Relaxed surfaces of La2Mo3S12 (P-421m)

Miller indices refer to the conventional cell with roughly a = 9.2 Å, c = 13.2 Å. A slab's termination, or an adsorbate's site, needn't be the most stable one. Unless it was free, the lattice is the bulk crystal's, which may come from another functional.

A (001) slab (4 La, 6 Mo and 24 S atoms), relaxed in r2SCAN with the first 10 atoms held:
34
Lattice="9.1365 0 0 0 9.1365 0 0 0 29.3321" pbc="T T F"
S 1.79 0.183 13.428
S 4.385 2.779 13.428
S 4.752 6.358 13.428
S 7.347 8.953 13.428
Mo 0 0 14.666
Mo 4.568 4.568 14.666
S 8.953 1.79 15.904
S 6.358 4.385 15.904
S 2.779 4.752 15.904
S 0.183 7.347 15.904
S 7.466 2.898 7.847
S 1.67 6.238 7.847
Mo 7.271 2.703 9.936
Mo 1.865 6.434 9.936
S 5.672 1.104 10.333
S 3.464 8.032 10.333
S 0.032 2.015 10.786
S 2.553 4.536 10.786
S 6.583 4.6 10.786
S 9.104 7.121 10.786
La 2.892 1.677 11.253
La 6.245 7.46 11.253
La 7.46 2.892 18.079
La 1.677 6.245 18.079
S 7.121 0.032 18.546
S 4.6 2.553 18.546
S 4.536 6.583 18.546
S 2.015 9.104 18.546
S 1.104 3.464 18.999
S 8.032 5.672 18.999
Mo 2.703 1.865 19.396
Mo 6.434 7.271 19.396
S 2.898 1.67 21.485
S 6.238 7.466 21.485

A (201) slab (12 La, 18 Mo and 72 S atoms), relaxed in r2SCAN with the first 46 atoms held:
102
Lattice="9.1365 0 0 0 27.9967 0 0 0 30.3197" pbc="T T F"
S 6.568 14.635 12.138
S 2.569 14.664 12.054
S 0.183 23.261 12.129
La 1.708 20.826 12.421
S 8.033 19.986 12.771
S 4.385 11.603 12.937
S 8.953 8.94 13.064
S 3.465 0.557 13.23
La 6.277 27.713 13.581
S 2 5.908 13.863
S 7.137 5.879 13.948
S 4.752 25.279 13.872
S 0.045 -0.002 13.986
Mo 7.209 14.822 14.194
S 9.092 13.811 14.524
S 2.779 22.414 14.583
S 6.397 2.458 14.654
La 2.86 13.339 14.669
S 7.308 16.891 14.804
Mo 1.927 0.591 14.869
S 1.103 19.266 14.857
S 6.358 22.294 14.929
Mo 0 9.526 15.16
Mo 4.568 23.524 15.16
S 1.79 10.756 15.391
Mo 6.496 4.463 15.451
S 5.671 13.784 15.463
S 2.74 16.159 15.516
S 1.828 2.596 15.666
S 7.347 10.636 15.737
La 7.428 19.711 15.651
S 4.523 19.239 15.796
Mo 2.641 18.228 16.125
S 4.613 5.055 16.334
S 0.183 7.772 16.447
S 2.569 27.171 16.372
S 6.568 27.142 16.456
La 1.708 5.337 16.739
S 8.033 4.497 17.089
S 4.385 24.111 17.255
S 8.953 21.447 17.382
S 3.465 13.064 17.548
La 6.277 12.224 17.899
S 4.752 9.789 18.19
S 2 18.416 18.182
S 7.137 18.386 18.266
S 6.289 2.802 7.892
S 8.766 24.323 8.82
S 3.424 16.197 8.936
S 5.19 12.866 9.518
S 0.004 15.285 9.547
La 6.139 15.505 9.6
S 8.911 1.321 9.727
Mo 6.966 2.376 9.844
S 6.744 18.274 9.847
S 3.023 10.164 10.042
S 6.406 21.739 10.165
S 0.898 6.753 10.499
Mo 1.855 16.03 10.49
S 6.456 9.685 10.59
La 2.441 0.899 10.677
S 1.948 26.162 10.72
S 5.458 0.984 10.83
Mo 4.749 11.097 10.813
Mo 0.029 25.005 10.78
S 7.181 4.231 10.974
S 2.563 3.682 11.126
S 4.355 6.735 11.295
S 1.481 18.034 11.25
Mo 6.345 19.938 11.251
La 7.334 7.157 11.428
S 7.462 26.224 11.448
Mo 2.453 5.782 11.736
S 4.423 19.707 12.274
S 8.992 13.344 18.046
Mo 7.021 27.268 18.584
S 2.894 6.826 18.872
La 2.766 25.893 18.891
S 8.923 26.315 19.025
Mo 1.776 13.112 19.069
S 6.049 15.017 19.069
S 7.131 1.372 19.194
S 2.612 0.823 19.346
S 0.89 4.069 19.49
Mo 4.597 8.045 19.54
Mo 0.18 21.953 19.507
La 7.009 4.155 19.643
S 6.516 6.888 19.6
S 1.888 23.366 19.73
Mo 6.423 17.02 19.829
S 5.466 26.297 19.821
S 1.838 11.311 20.155
S 7.592 22.886 20.278
Mo 2.398 2.677 20.476
S 2.176 14.777 20.473
S 4.342 3.732 20.593
La 1.571 17.545 20.72
S 4.573 17.766 20.772
S 0.622 20.184 20.801
S 7.992 16.854 21.384
S 4.198 8.727 21.5
S 1.72 2.252 22.428

A (101) slab (8 La, 12 Mo and 48 S atoms), relaxed in r2SCAN with the first 34 atoms held:
68
Lattice="9.1365 0 0 0 16.0798 0 0 0 31.6882" pbc="T T F"
S 2.74 1.102 12.329
S 1.103 4.272 12.529
S 2.779 7.378 13.11
S 4.752 10.328 13.195
S 4.523 3.994 13.426
La 7.428 4.488 13.413
S 6.358 7.17 13.412
Mo 2.641 2.932 13.472
S 3.465 13.655 13.456
La 6.277 12.752 13.568
Mo 4.568 8.293 13.965
S 0.045 12.915 14.034
Mo 1.927 13.248 15.044
S 6.397 15.105 15.338
S 2 2.56 15.503
S 8.953 5.695 15.548
S 7.137 2.509 15.577
S 4.385 8.295 16.141
S 2.569 11.481 16.111
S 6.568 11.43 16.185
S 1.828 14.965 16.35
Mo 6.496 0.742 16.644
S 4.613 1.075 17.654
Mo 0 5.697 17.724
La 1.708 1.238 18.12
S 8.033 0.335 18.232
Mo 7.209 11.058 18.216
S 1.79 6.82 18.276
La 2.86 9.502 18.275
S 9.092 9.996 18.262
S 0.183 3.662 18.493
S 7.347 6.612 18.578
S 5.671 9.718 19.159
S 7.308 12.888 19.359
S 6.087 6.181 7.596
S 6.436 1.191 9.028
S 0.241 9.132 9.185
Mo 5.735 6.537 9.65
S 5.713 8.631 9.939
S 3.682 5.736 10.121
S 9.072 15.29 10.287
S 1.981 11.971 10.521
Mo 7.128 0.184 10.743
S 7.661 5.612 10.731
Mo 0.256 10.579 10.832
La 1.164 6.927 10.863
S 7.525 11.702 11.032
La 2.599 14.639 11.03
S 5.582 14.645 11.272
S 7.375 1.611 12.36
S 0.53 9.361 12.591
S 5.099 4.629 19.098
S 2.807 12.379 19.329
S 1.014 15.425 20.416
S 2.956 2.288 20.657
La 7.168 15.431 20.659
La 5.732 7.063 20.825
Mo 4.825 3.412 20.856
Mo 2.56 13.806 20.945
S 3.093 8.378 20.957
S 6.549 2.019 21.167
S 4.504 14.779 21.401
S 8.25 8.254 21.567
S 1.145 5.359 21.749
Mo 1.167 7.453 22.038
S 4.809 4.858 22.503
S 1.867 12.8 22.66
S 1.518 7.809 24.092

A (112) slab (12 La, 18 Mo and 72 S atoms), relaxed in r2SCAN with the first 42 atoms held:
102
Lattice="12.9209 0 0 0 18.4942 0 0 0 29.7366" pbc="T T F"
S 0.645 7.595 12.155
S 5.816 7.595 12.155
S 7.596 14.509 12.442
S 11.785 14.509 12.442
S 3.23 10.303 12.619
S 7.906 10.705 12.609
S 11.475 10.705 12.609
La 3.23 2.335 12.672
S 7.843 2.179 13.402
S 11.539 2.179 13.402
S 9.691 5.459 13.683
La 0.814 9.699 14.21
La 5.646 9.699 14.21
Mo 0 14.42 14.305
Mo 6.46 14.42 14.305
S 1.136 12.56 14.438
S 5.325 12.56 14.438
S 1.395 16.1 14.358
S 5.065 16.1 14.358
S 3.23 4.558 14.606
S 1.67 1.134 14.876
S 4.79 1.134 14.876
S 3.23 8.123 14.851
Mo 6.965 1.539 15.272
Mo 12.416 1.539 15.272
Mo 9.691 6.903 15.289
S 7.906 8.123 15.254
S 11.475 8.123 15.254
Mo 3.23 6.198 16.011
S 7.855 14.513 15.983
S 11.526 14.513 15.983
S 7.843 18.18 15.956
S 11.539 18.18 15.956
La 3.23 17.454 16.129
S 7.105 3.081 16.777
S 12.276 3.081 16.777
S 1.136 9.996 17.064
S 5.325 9.996 17.064
S 9.691 5.789 17.241
S 1.446 6.192 17.232
S 5.015 6.192 17.232
La 9.691 16.316 17.294
S 1.281 0.83 8.091
S 5.18 0.83 8.091
S 1.593 6.107 9.116
S 4.867 6.107 9.116
S 6.864 16.37 9.188
S 12.518 16.37 9.188
S 3.23 9.011 9.367
Mo 0.177 0.06 9.713
Mo 6.283 0.06 9.713
S 1.408 11.933 9.838
S 5.052 11.933 9.838
S 9.691 12.545 9.839
La 7.09 13.815 9.874
La 12.291 13.815 9.874
S 8.053 1.326 9.968
S 11.329 1.326 9.968
S 8.091 5.457 10.176
S 11.29 5.457 10.176
S 9.691 8.973 10.189
Mo 3.23 10.814 10.427
Mo 0.444 5.807 10.866
Mo 6.017 5.807 10.866
La 9.691 3.399 11.287
Mo 9.691 10.714 11.352
S 1.38 0.212 11.526
S 5.081 0.212 11.526
S 1.091 3.981 11.921
S 5.37 3.981 11.921
S 1.652 14.809 17.838
S 4.808 14.809 17.838
S 3.23 0.736 18.353
La 7.273 5.008 18.725
La 12.108 5.008 18.725
S 9.691 0.269 18.8
S 7.935 11.458 18.889
S 11.446 11.458 18.889
Mo 0.115 9.919 18.985
Mo 6.346 9.919 18.985
La 3.23 12.605 19.287
S 7.187 7.974 19.469
S 12.195 7.974 19.469
S 8.09 15.159 19.537
S 11.292 15.159 19.537
Mo 0.652 15.275 19.739
Mo 5.809 15.275 19.739
S 1.397 3.586 19.84
S 5.063 3.586 19.84
Mo 3.23 2.342 19.906
S 9.691 3.951 19.978
La 9.691 13.002 20.279
S 1.097 17.252 20.287
S 5.363 17.252 20.287
Mo 9.691 1.658 20.529
S 1.529 10.508 20.535
S 4.932 10.508 20.535
S 1.458 13.841 21.189
S 5.003 13.841 21.189
S 7.955 1.312 21.701
S 11.426 1.312 21.701
S 3.23 1.366 21.78
